Relaxed structures: P42/nmc ZrO2(100) on P21 Te2O5(001)

4 cells of ZrO2(100) on 3 of Te2O5(001), with [001] along [100]; the film is strained by +3.3% and −2.4% in the plane and +0.7% along its normal. The learned potential PET-MAD placed the film on the substrate, for up to three pairs of terminations. DFT then relaxed up to 6 Å on each side of the interface, with the rest of the substrate held and the rest of the film rigid, and the same atoms of each slab alone.

The interface (178 O, 36 Te and 44 Zr atoms), relaxed in r2SCAN+rVV10:
258
Lattice="0 5.3706 0 -14.0423 0 0 0 0 57.6" pbc="T T F"
O -12.28 0.84 7.204
O -7.599 0.84 7.204
O -2.918 0.84 7.204
Te -13.77 1.297 8.09
Te -9.09 1.297 8.09
Te -4.409 1.297 8.09
O -13.092 2.681 9.318
O -8.411 2.681 9.318
O -3.73 2.681 9.318
O -13.62 5.297 9.472
O -8.939 5.297 9.472
O -4.258 5.297 9.472
O -11.043 1.237 10.289
O -6.363 1.237 10.289
O -1.682 1.237 10.289
O -10.973 3.908 10.326
O -6.292 3.908 10.326
O -1.611 3.908 10.326
Te -12.213 2.623 11.002
Te -7.532 2.623 11.002
Te -2.851 2.623 11.002
Te -9.89 5.284 11.15
Te -5.209 5.284 11.15
Te -0.529 5.284 11.15
O -13.367 1.296 11.846
O -8.686 1.296 11.846
O -4.005 1.296 11.846
O -13.309 3.983 11.821
O -8.628 3.983 11.821
O -3.947 3.983 11.821
O -11.247 2.541 12.662
O -6.567 2.541 12.662
O -1.886 2.541 12.662
O -10.717 5.239 12.843
O -6.036 5.239 12.843
O -1.356 5.239 12.843
Te -11.693 1.25 14.023
Te -7.012 1.25 14.023
Te -2.331 1.25 14.023
O -10.05 1.565 14.859
O -5.369 1.565 14.859
O -0.688 1.565 14.859
O -12.39 2.97 14.956
O -7.709 2.97 14.956
O -3.029 2.97 14.956
Te -14.033 3.286 15.792
Te -9.352 3.286 15.792
Te -4.672 3.286 15.792
O -13.058 4.667 16.972
O -8.377 4.667 16.972
O -3.696 4.667 16.972
O -13.604 2.013 17.155
O -8.923 2.013 17.155
O -4.242 2.013 17.155
O -10.992 0.617 17.994
O -6.311 0.617 17.994
O -1.63 0.617 17.994
O -10.978 3.296 17.956
O -6.297 3.296 17.956
O -1.616 3.296 17.956
Te -12.207 4.66 18.625
Te -7.526 4.66 18.625
Te -2.845 4.66 18.625
Te -9.866 1.944 18.817
Te -5.185 1.944 18.817
Te -0.505 1.944 18.817
O -13.332 0.617 19.448
O -8.651 0.617 19.448
O -3.97 0.617 19.448
O -13.318 3.308 19.486
O -8.637 3.308 19.486
O -3.957 3.308 19.486
O -11.264 4.591 20.287
O -6.583 4.591 20.287
O -1.902 4.591 20.287
O -10.717 1.937 20.47
O -6.036 1.937 20.47
O -1.356 1.937 20.47
Te -11.693 3.318 21.65
Te -7.012 3.318 21.65
Te -2.331 3.318 21.65
O -10.05 3.634 22.486
O -5.369 3.634 22.486
O -0.688 3.634 22.486
O -12.39 5.039 22.583
O -7.709 5.039 22.583
O -3.029 5.039 22.583
Te -14.033 5.354 23.419
Te -9.352 5.354 23.419
Te -4.672 5.354 23.419
O -13.107 1.348 24.639
O -8.369 1.367 24.566
O -3.703 1.32 24.697
O -8.924 4.046 24.739
O -13.649 4.06 24.785
O -4.247 4.059 24.785
O -10.99 2.58 25.584
O -6.273 2.619 25.629
O -11.066 5.268 25.557
O -6.351 5.291 25.598
O -1.673 2.663 25.692
O -1.676 5.302 25.685
Te -7.546 1.331 26.234
Te -12.241 1.296 26.292
Te -2.873 1.305 26.387
Te -9.906 3.946 26.368
Te -5.178 3.982 26.456
Te -0.523 3.969 26.474
O -8.641 2.699 27.026
O -8.768 5.368 27.02
O -13.316 2.678 27.094
O -13.362 5.326 27.126
O -3.984 2.681 27.157
O -4.036 5.352 27.203
O -11.319 1.236 27.952
O -6.81 1.193 27.971
O -1.865 1.339 27.993
O -10.684 3.877 28.08
O -6.111 3.896 28.101
O -1.244 3.998 28.281
Te -7.316 5.057 29.104
Te -11.512 5.176 29.295
Te -1.586 0.087 29.539
O -13.921 0.736 29.857
O -9.939 0.492 29.97
O -6.096 0.455 30.196
O -1.33 4.802 31.684
O -11.818 4.86 31.74
O -11.763 2.037 31.775
O -1.322 2.018 31.882
O -8.19 2.064 31.867
O -8.187 4.884 31.921
O -4.689 2.094 31.968
Zr -13.504 0.945 32.064
Zr -9.907 0.92 32.091
O -4.64 4.908 32.12
Zr -6.446 0.88 32.218
Zr -3.06 0.932 32.336
Zr -11.754 3.533 33.383
Zr -8.235 3.522 33.469
Zr -1.224 3.511 33.459
O -13.51 2.383 33.603
O -10.022 2.395 33.618
Zr -4.741 3.51 33.574
O -13.578 5.013 33.656
O -10.052 5.008 33.696
O -6.495 2.35 33.764
O -6.501 4.953 33.817
O -2.834 4.963 33.838
O -2.956 2.331 33.852
O -11.785 4.032 35.496
O -1.144 3.995 35.547
O -8.292 4.043 35.551
O -4.711 4.071 35.594
Zr -13.506 0.307 35.682
Zr -10.019 0.328 35.684
Zr -6.511 0.374 35.719
Zr -2.974 0.383 35.74
O -11.764 1.334 35.655
O -8.273 1.348 35.666
O -1.199 1.321 35.704
O -4.743 1.362 35.681
O -13.513 1.933 37.403
O -10.002 1.933 37.403
O -6.491 1.933 37.403
O -2.981 1.933 37.403
Zr -11.757 2.99 37.403
Zr -8.247 2.99 37.403
Zr -4.736 2.99 37.403
Zr -1.226 2.99 37.403
O -13.513 4.627 37.403
O -10.003 4.627 37.403
O -6.492 4.627 37.403
O -2.981 4.627 37.403
Zr -13.513 0.274 39.213
Zr -10.002 0.274 39.213
Zr -6.492 0.274 39.213
Zr -2.981 0.274 39.213
O -11.757 1.332 39.214
O -8.247 1.332 39.214
O -4.736 1.332 39.214
O -1.226 1.332 39.214
O -11.758 4.008 39.213
O -8.247 4.008 39.213
O -4.737 4.008 39.213
O -1.226 4.008 39.213
O -13.513 1.933 41.023
O -10.002 1.933 41.023
O -6.491 1.933 41.023
O -2.981 1.933 41.023
Zr -11.757 2.99 41.024
Zr -8.247 2.99 41.024
Zr -4.736 2.99 41.024
Zr -1.226 2.99 41.024
O -13.513 4.627 41.023
O -10.003 4.627 41.023
O -6.492 4.627 41.023
O -2.981 4.627 41.023
Zr -13.513 0.274 42.834
Zr -10.002 0.274 42.834
Zr -6.492 0.274 42.834
Zr -2.981 0.274 42.834
O -11.757 1.332 42.834
O -8.247 1.332 42.834
O -4.736 1.332 42.834
O -1.226 1.332 42.834
O -11.758 4.008 42.834
O -8.247 4.008 42.834
O -4.737 4.008 42.834
O -1.226 4.008 42.834
O -13.513 1.933 44.644
O -10.002 1.933 44.644
O -6.491 1.933 44.644
O -2.981 1.933 44.644
Zr -11.757 2.99 44.644
Zr -8.247 2.99 44.644
Zr -4.736 2.99 44.644
Zr -1.226 2.99 44.644
O -13.513 4.627 44.643
O -10.003 4.627 44.643
O -6.492 4.627 44.643
O -2.981 4.627 44.643
Zr -13.51 0.35 46.321
Zr -10 0.35 46.321
Zr -6.489 0.35 46.321
Zr -2.979 0.35 46.321
O -11.757 1.342 46.357
O -8.246 1.342 46.357
O -4.736 1.342 46.357
O -1.225 1.342 46.357
O -11.76 4.04 46.504
O -8.25 4.04 46.504
O -4.739 4.04 46.504
O -1.229 4.04 46.504
O -13.515 5.023 48.286
O -10.005 5.023 48.286
O -6.494 5.023 48.286
O -2.984 5.023 48.286
O -13.512 2.402 48.366
O -10.002 2.402 48.366
O -6.491 2.402 48.366
O -2.981 2.402 48.366
Zr -11.758 3.594 48.631
Zr -8.247 3.594 48.631
Zr -4.737 3.594 48.631
Zr -1.226 3.594 48.631
Zr -13.515 0.969 49.841
Zr -10.004 0.969 49.841
Zr -6.494 0.969 49.841
Zr -2.983 0.969 49.841
O -11.76 2.129 50.223
O -8.249 2.129 50.223
O -4.738 2.129 50.223
O -1.228 2.129 50.223
O -11.759 4.998 50.152
O -8.248 4.998 50.152
O -4.738 4.998 50.152
O -1.227 4.998 50.152

The strained slab of P42/nmc ZrO2(100) alone (88 O and 44 Zr atoms), relaxed in r2SCAN+rVV10:
132
Lattice="0 5.3706 0 -14.0423 0 0 0 0 32" pbc="T T F"
O -11.794 2.12 6.811
O -8.284 2.119 6.811
O -4.773 2.12 6.81
O -1.263 2.119 6.811
O -11.794 4.979 6.886
O -8.284 4.98 6.887
O -4.773 4.979 6.886
O -1.263 4.98 6.887
Zr -13.549 0.951 7.186
Zr -10.039 0.951 7.186
Zr -6.528 0.951 7.186
Zr -3.018 0.951 7.186
Zr -11.794 3.572 8.401
Zr -8.284 3.572 8.401
Zr -4.773 3.572 8.401
Zr -1.263 3.572 8.401
O -13.55 2.368 8.668
O -10.039 2.368 8.668
O -6.528 2.368 8.668
O -3.018 2.368 8.668
O -13.55 4.991 8.735
O -10.039 4.991 8.735
O -6.529 4.991 8.735
O -3.018 4.991 8.735
O -11.795 4.024 10.518
O -8.284 4.024 10.518
O -4.773 4.024 10.518
O -1.263 4.024 10.518
Zr -13.55 0.331 10.699
Zr -10.039 0.331 10.699
Zr -6.529 0.331 10.699
Zr -3.018 0.331 10.699
O -11.795 1.325 10.663
O -8.284 1.325 10.663
O -4.774 1.325 10.663
O -1.263 1.325 10.663
O -13.55 1.912 12.382
O -10.039 1.912 12.382
O -6.529 1.912 12.382
O -3.018 1.912 12.382
Zr -11.795 2.969 12.382
Zr -8.284 2.969 12.382
Zr -4.774 2.969 12.382
Zr -1.263 2.969 12.382
O -13.55 4.606 12.382
O -10.04 4.606 12.382
O -6.529 4.606 12.382
O -3.019 4.606 12.382
Zr -13.55 0.254 14.192
Zr -10.039 0.254 14.192
Zr -6.529 0.254 14.192
Zr -3.018 0.254 14.192
O -11.795 1.311 14.192
O -8.284 1.311 14.192
O -4.774 1.311 14.192
O -1.263 1.311 14.192
O -11.795 3.987 14.192
O -8.284 3.987 14.192
O -4.774 3.987 14.192
O -1.263 3.987 14.192
O -13.55 1.912 16.002
O -10.039 1.912 16.002
O -6.529 1.912 16.002
O -3.018 1.912 16.002
Zr -11.795 2.969 16.002
Zr -8.284 2.969 16.002
Zr -4.774 2.969 16.002
Zr -1.263 2.969 16.002
O -13.55 4.606 16.002
O -10.04 4.606 16.002
O -6.529 4.606 16.002
O -3.019 4.606 16.002
Zr -13.55 0.254 17.812
Zr -10.039 0.254 17.812
Zr -6.529 0.254 17.812
Zr -3.018 0.254 17.812
O -11.795 1.311 17.812
O -8.284 1.311 17.812
O -4.774 1.311 17.812
O -1.263 1.311 17.812
O -11.795 3.987 17.812
O -8.284 3.987 17.812
O -4.774 3.987 17.812
O -1.263 3.987 17.812
O -13.55 1.912 19.622
O -10.039 1.912 19.622
O -6.529 1.912 19.622
O -3.018 1.912 19.622
Zr -11.795 2.969 19.622
Zr -8.284 2.969 19.622
Zr -4.774 2.969 19.622
Zr -1.263 2.969 19.622
O -13.55 4.606 19.622
O -10.04 4.606 19.622
O -6.529 4.606 19.622
O -3.019 4.606 19.622
Zr -13.547 0.329 21.299
Zr -10.037 0.329 21.299
Zr -6.526 0.329 21.299
Zr -3.016 0.329 21.299
O -11.794 1.321 21.335
O -8.284 1.321 21.335
O -4.773 1.321 21.335
O -1.262 1.321 21.335
O -11.797 4.019 21.482
O -8.287 4.019 21.482
O -4.776 4.019 21.482
O -1.266 4.019 21.482
O -13.55 2.382 23.344
O -10.039 2.382 23.344
O -6.528 2.382 23.344
O -3.018 2.382 23.344
O -13.553 5.003 23.265
O -10.042 5.003 23.265
O -6.532 5.003 23.265
O -3.021 5.003 23.265
Zr -11.795 3.573 23.61
Zr -8.284 3.573 23.61
Zr -4.774 3.573 23.61
Zr -1.263 3.573 23.61
Zr -13.552 0.948 24.82
Zr -10.041 0.948 24.82
Zr -6.531 0.948 24.82
Zr -3.02 0.948 24.82
O -11.796 4.978 25.131
O -8.286 4.978 25.131
O -4.775 4.978 25.131
O -1.265 4.978 25.131
O -11.797 2.108 25.202
O -8.286 2.108 25.202
O -4.776 2.108 25.202
O -1.265 2.108 25.202
